Relaxed point defects in ErTiO3Cl (C2/m)

Each is one defect in a periodic cell, named by the atoms that it adds and removes. Nearby atoms may have rearranged, and its site needn't be the most stable one. Unless it was free, the lattice is the bulk crystal's, which may come from another functional.

Ti in place of one Cl atom (Cl9Er10O30Ti11, charge +3, atomic moments summing to 1.8 μB), loosely relaxed in r2SCAN:
60
Lattice="2.8124 0 -9.2832 9.7645 0 0.0246 4.8823 -9.6493 0.0123" pbc="T T T"
Cl 6.26 -5.809 -8.354
Cl 11.214 -7.693 -8.276
Cl 11.144 -3.836 -8.344
Cl 6.331 -1.957 -8.291
Er 9.285 -5.836 -7.378
Er 4.404 -3.818 -7.388
Er 14.053 -7.565 -7.302
Er 9.167 -2.082 -7.311
Er 4.468 -0.001 -7.196
O 13.464 -9.648 -6.979
O 8.404 -7.74 -6.905
O 13.257 -5.667 -6.871
O 8.377 -3.984 -6.884
O 3.521 -1.913 -6.915
O 5.855 -7.63 -5.792
O 10.735 -2.018 -5.776
O 10.775 -9.647 -5.723
O 10.668 -5.727 -5.697
O 5.788 -3.922 -5.708
Ti 12.546 -9.646 -5.354
O 12.943 -7.667 -5.26
O 8.061 -1.981 -5.274
Ti 7.637 -7.715 -5.218
Ti 12.423 -5.695 -5.198
Ti 7.543 -3.953 -5.21
Ti 2.756 -1.934 -5.227
O 3.288 0.001 -5.183
O 8.035 -5.836 -5.063
O 12.918 -3.813 -5.054
O 9.396 0.001 -4.316
Ti 14.599 -7.627 -4.109
Ti 9.712 -2.023 -4.122
O 9.313 -7.716 -3.895
O 4.434 -5.781 -3.902
O 9.316 -3.868 -3.89
Ti 4.922 -3.837 -3.86
O 4.429 -1.934 -3.91
Ti 4.884 -0.002 -3.889
Ti 9.805 -5.818 -3.847
O 6.701 -0.003 -3.493
O 6.671 -8.039 -3.372
O 11.586 -5.854 -3.355
O 6.702 -3.792 -3.367
O 11.551 -1.611 -3.358
Ti 10.481 -0.002 -2.743
O 13.892 -8.017 -2.279
O 9.005 -1.63 -2.29
O 8.984 -5.751 -2.174
O 4.099 -3.9 -2.186
O 4.112 0 -2.184
Er 8.187 -7.668 -1.773
Er 13.14 -5.896 -1.807
Er 8.26 -3.759 -1.822
Er 3.304 -1.983 -1.789
Er 12.557 -9.642 -1.735
Cl 6.217 -5.873 -0.867
Cl 11.099 -3.773 -0.856
Cl 6.243 -1.986 -0.755
Cl 11.122 -7.667 -0.735
Cl 6.185 -9.643 -0.522

Ti in place of one Cl atom (Cl9Er10O30Ti11, charge +5), loosely relaxed in r2SCAN:
60
Lattice="2.8124 0 -9.2832 9.7645 0 0.0246 4.8823 -9.6493 0.0123" pbc="T T T"
Cl 11.216 -7.718 -8.261
Cl 6.269 -5.828 -8.303
Cl 11.149 -3.821 -8.291
Cl 6.333 -1.933 -8.271
Er 4.552 0.001 -7.474
Er 9.233 -5.803 -7.36
Er 4.349 -3.847 -7.37
Er 14.113 -7.63 -7.281
Er 9.231 -2.019 -7.293
O 8.432 -7.84 -6.906
O 13.262 -5.76 -6.888
O 8.379 -3.89 -6.9
O 3.549 -1.808 -6.92
O 8.503 0 -6.897
O 10.647 -9.646 -5.692
O 5.829 -7.659 -5.722
O 10.672 -5.812 -5.734
O 5.79 -3.84 -5.745
O 10.711 -1.992 -5.71
Ti 12.459 -9.646 -5.296
Ti 7.605 -7.612 -5.299
Ti 2.72 -2.036 -5.313
O 8.039 -5.802 -5.197
Ti 12.421 -5.744 -5.235
Ti 7.541 -3.902 -5.245
O 12.923 -3.846 -5.186
O 12.977 -7.749 -5.128
O 8.094 -1.897 -5.139
O 2.869 0 -4.92
O 4.428 -5.719 -4.018
O 9.311 -3.931 -4.01
O 4.43 -1.899 -3.954
O 9.311 -7.749 -3.942
Ti 14.551 -7.508 -3.937
Ti 9.816 -5.855 -3.894
Ti 4.936 -3.796 -3.907
Ti 9.666 -2.14 -3.947
Ti 4.937 -0.002 -3.911
O 9.697 -0.001 -3.831
O 11.57 -5.806 -3.396
O 6.688 -3.841 -3.406
Ti 1.811 0 -3.37
O 6.681 -0.001 -3.424
O 6.667 -7.75 -3.302
O 11.549 -1.9 -3.292
O 3.571 0 -2.366
O 13.762 -7.683 -2.285
O 8.883 -1.966 -2.294
O 9.024 -5.741 -2.199
O 4.141 -3.909 -2.212
Er 8.142 0 -1.871
Er 12.957 -5.777 -1.728
Er 8.077 -3.871 -1.738
Er 8.221 -7.553 -1.636
Er 3.34 -2.098 -1.648
Cl 5.913 -9.647 -0.791
Cl 6.234 -5.837 -0.816
Cl 11.117 -3.814 -0.801
Cl 11.144 -7.894 -0.733
Cl 6.257 -1.755 -0.746

Ti in place of one Cl atom (Cl9Er10O30Ti11, charge +2, atomic moments summing to 0.9 μB), loosely relaxed in r2SCAN:
60
Lattice="2.8124 0 -9.2832 9.7645 0 0.0246 4.8823 -9.6493 0.0123" pbc="T T T"
Cl 11.01 -7.899 -8.463
Cl 6.125 -1.744 -8.48
Cl 6.351 -5.783 -8.393
Cl 11.233 -3.871 -8.382
Cl 11.342 -0.001 -8.364
Er 9.304 -5.781 -7.397
Er 4.427 -3.868 -7.412
Er 14.239 -7.674 -7.298
Er 9.354 -1.977 -7.315
Er 4.349 0 -7.248
O 8.464 -3.879 -6.956
O 8.502 0.001 -7.024
O 8.468 -7.683 -6.87
O 13.35 -5.77 -6.939
O 3.586 -1.969 -6.884
O 5.938 -7.604 -5.753
O 10.748 -5.739 -5.767
O 5.863 -3.906 -5.78
O 5.864 0.001 -5.796
O 10.82 -2.047 -5.744
Ti 12.517 -9.646 -5.36
O 12.987 -7.704 -5.271
Ti 12.503 -5.779 -5.259
Ti 7.618 -3.865 -5.271
O 8.104 -1.945 -5.292
Ti 7.719 -7.673 -5.188
Ti 2.836 -1.974 -5.207
O 3.295 0 -5.207
O 8.131 -5.769 -5.124
O 13.01 -3.879 -5.104
O 9.488 -0.006 -4.354
Ti 14.683 -7.731 -4.078
Ti 9.8 -1.927 -4.091
O 9.378 -7.688 -3.928
O 4.505 -5.834 -3.911
Ti 9.867 -5.722 -3.91
Ti 4.982 -3.935 -3.92
O 9.385 -3.818 -3.899
O 4.492 -1.959 -3.944
Ti 4.914 -0.006 -3.936
O 6.723 -0.003 -3.513
O 11.647 -5.848 -3.414
O 6.764 -3.803 -3.426
O 6.741 -8.033 -3.311
O 1.846 -1.614 -3.329
Ti 15.33 -9.625 -2.663
O 13.923 -8.104 -2.165
O 9.05 -5.687 -2.23
O 4.16 -3.956 -2.243
O 9.037 -1.546 -2.193
O 4.128 0.001 -2.221
Er 8.309 -7.605 -1.86
Er 13.19 -5.934 -1.858
Er 8.303 -3.711 -1.869
Er 3.408 -2.041 -1.877
Er 7.608 -0.005 -1.633
Cl 6.281 -5.85 -0.91
Cl 11.165 -3.806 -0.896
Cl 11.057 -7.546 -0.755
Cl 6.172 -2.106 -0.768

Ti in place of one Cl atom (Cl9Er10O30Ti11, charge +4, atomic moments summing to 0.9 μB), loosely relaxed in r2SCAN:
60
Lattice="2.8124 0 -9.2832 9.7645 0 0.0246 4.8823 -9.6493 0.0123" pbc="T T T"
Cl 11.207 -7.716 -8.286
Cl 6.275 -5.835 -8.302
Cl 11.155 -3.815 -8.289
Cl 6.323 -1.933 -8.296
Er 4.555 -0.001 -7.456
Er 4.356 -3.849 -7.359
Er 14.105 -7.633 -7.276
Er 9.238 -5.802 -7.346
Er 9.222 -2.017 -7.289
O 8.445 -7.837 -6.893
O 13.263 -5.758 -6.891
O 8.38 -3.893 -6.905
O 3.56 -1.813 -6.905
O 8.498 -0.001 -6.898
O 10.652 -9.647 -5.697
O 5.832 -7.695 -5.73
O 10.677 -5.806 -5.728
O 5.794 -3.844 -5.741
O 10.713 -1.954 -5.72
Ti 12.453 -9.646 -5.287
Ti 7.608 -7.603 -5.277
Ti 2.722 -2.043 -5.289
O 12.957 -7.738 -5.157
O 8.039 -5.796 -5.203
Ti 12.436 -5.768 -5.224
Ti 7.554 -3.878 -5.237
O 12.923 -3.851 -5.194
O 8.074 -1.91 -5.169
O 7.777 -9.648 -4.896
O 4.407 -5.734 -4.013
O 9.29 -3.915 -4.004
O 4.431 -1.919 -3.957
O 9.313 -7.73 -3.943
Ti 14.576 -7.566 -3.928
Ti 9.811 -5.825 -3.892
Ti 4.93 -3.827 -3.906
Ti 9.692 -2.086 -3.94
Ti 4.902 -0.003 -3.898
O 9.579 -0.001 -3.858
O 11.566 -5.796 -3.389
O 6.684 -3.853 -3.401
Ti 1.772 0 -3.377
O 6.666 -0.001 -3.428
O 6.678 -7.68 -3.306
O 11.56 -1.969 -3.294
O 3.646 -0.001 -2.358
O 13.783 -7.689 -2.26
O 8.902 -1.958 -2.271
O 9.03 -5.741 -2.191
O 4.149 -3.908 -2.204
Er 8.118 0.001 -1.884
Er 8.093 -3.868 -1.753
Er 8.201 -7.571 -1.692
Er 12.972 -5.778 -1.74
Er 3.318 -2.082 -1.703
Cl 5.926 -9.648 -0.798
Cl 6.236 -5.821 -0.797
Cl 11.117 -3.828 -0.781
Cl 11.163 -7.893 -0.726
Cl 6.278 -1.759 -0.74

Ti in place of one Er atom (Cl10Er9O30Ti11, charge +2, atomic moments summing to 0.8 μB), relaxed in r2SCAN:
60
Lattice="2.8124 0 -9.2832 9.7645 0 0.0246 4.8823 -9.6493 0.0123" pbc="T T T"
Cl 16.083 -9.646 -8.45
Cl 11.316 -7.577 -8.379
Cl 6.344 -5.82 -8.39
Cl 11.229 -3.827 -8.374
Cl 6.433 -2.067 -8.389
Er 14.193 -7.686 -7.42
Er 9.308 -5.845 -7.408
Er 4.424 -3.805 -7.416
Er 9.309 -1.962 -7.432
O 13.377 -9.648 -6.988
O 13.383 -5.753 -6.958
O 8.5 -3.897 -6.972
O 3.685 -1.765 -6.953
Ti 4.312 0.001 -6.955
O 8.564 -7.883 -6.939
O 10.689 -9.647 -5.94
O 5.875 -7.72 -5.821
O 10.75 -5.799 -5.802
O 5.867 -3.855 -5.812
O 10.761 -1.93 -5.811
Ti 12.566 -9.641 -5.333
O 12.985 -7.716 -5.271
O 8.106 -5.826 -5.28
Ti 12.522 -5.786 -5.302
Ti 7.64 -3.851 -5.314
O 12.989 -3.823 -5.272
O 8.105 -1.935 -5.285
Ti 7.599 -7.663 -5.228
Ti 2.719 -1.978 -5.239
O 3.254 -0.001 -5.249
O 9.278 -0.001 -4.094
O 9.334 -7.722 -3.988
Ti 14.667 -7.718 -3.974
O 4.454 -5.802 -4.049
Ti 9.839 -5.799 -3.968
Ti 4.958 -3.865 -3.977
O 9.339 -3.851 -4.039
O 4.455 -1.932 -4
Ti 9.784 -1.947 -3.989
Ti 4.862 -0.008 -3.905
O 6.658 -0.002 -3.564
O 6.699 -7.769 -3.466
O 11.6 -5.778 -3.464
O 6.72 -3.871 -3.475
O 11.583 -1.885 -3.456
O 13.89 -7.762 -2.285
O 8.997 -5.764 -2.302
O 4.113 -3.887 -2.313
O 9.012 -1.891 -2.299
O 4.03 0 -2.27
Er 13.056 -5.811 -1.857
Er 8.174 -3.841 -1.866
Er 3.284 -1.993 -1.853
Er 8.062 -0.002 -1.933
Er 8.165 -7.657 -1.84
Cl 11.13 -7.716 -0.921
Cl 6.266 -5.798 -0.889
Cl 11.146 -3.85 -0.877
Cl 6.252 -1.936 -0.931
Cl 1.519 -0.005 -0.292
